Relaxed crystal structures

Gd2Co3P4 (P-4m2), relaxed in r2SCAN:
{"group": "P-4m2", "cell": {"a": 3.856, "c": 9.151}, "sites": [["Gd", "2g", 0, 0.5, 0.2632], ["Co", "1a", 0, 0, 0], ["Co", "1b", 0.5, 0.5, 0], ["Co", "1c", 0.5, 0.5, 0.5], ["P", "2g", 0, 0.5, 0.6159], ["P", "2g", 0, 0.5, 0.8777]]}

NiP2 (Pnnm), no spin, relaxed in r2SCAN:
{"group": "Pnnm", "cell": {"a": 4.364, "b": 5.449, "c": 3.461}, "sites": [["Ni", "2a", 0, 0, 0], ["P", "4g", 0.2002, 0.3789, 0]]}

GdCoP2 (P4/nmm), relaxed in r2SCAN:
{"group": "P4/nmm", "origin": 2, "cell": {"a": 3.847, "c": 9.027}, "sites": [["Co", "2a", 0.75, 0.25, 0], ["P", "2c", 0.25, 0.25, 0.1232], ["P", "2c", 0.25, 0.25, 0.3693], ["Gd", "2c", 0.25, 0.25, 0.7188]]}

Gd3Co2P5 (I4/mmm), relaxed in r2SCAN:
{"group": "I4/mmm", "cell": {"a": 3.904, "c": 24.142}, "sites": [["Gd", "2a", 0, 0, 0], ["Gd", "4e", 0, 0, 0.3592], ["Co", "4d", 0, 0.5, 0.25], ["P", "2b", 0, 0, 0.5], ["P", "4e", 0, 0, 0.1149], ["P", "4e", 0, 0, 0.2059]]}

GdCo4P4 (P4/mmm), relaxed in r2SCAN:
{"group": "P4/mmm", "cell": {"a": 3.621, "c": 10.135}, "sites": [["Gd", "1a", 0, 0, 0], ["Co", "4i", 0, 0.5, 0.2716], ["P", "2h", 0.5, 0.5, 0.1528], ["P", "2g", 0, 0, 0.3904]]}

Co2P3 (Cmc21), no spin, relaxed in r2SCAN:
{"group": "Cmc2_1", "cell": {"a": 2.847, "b": 18.194, "c": 4.846}, "sites": [["Co", "4a", 0, 1.0245, 0.97], ["Co", "4a", 0, 0.3257, -0.0166], ["P", "4a", 0, 0.1323, 0.1645], ["P", "4a", 0, 0.4404, 0.151], ["P", "4a", 0, 0.7878, 0.3106]]}

Co3P4 (C2/m), relaxed in r2SCAN:
{"group": "I2/m", "cell": {"a": 5.52, "b": 3.255, "c": 9.44, "beta": 94.61}, "sites": [["Co", "2a", 0, 0, 0], ["Co", "4i", 0.9533, 0, 0.2635], ["P", "4i", 0.3398, 0, 0.3559], ["P", "4i", 0.3581, 0, 0.9087]]}
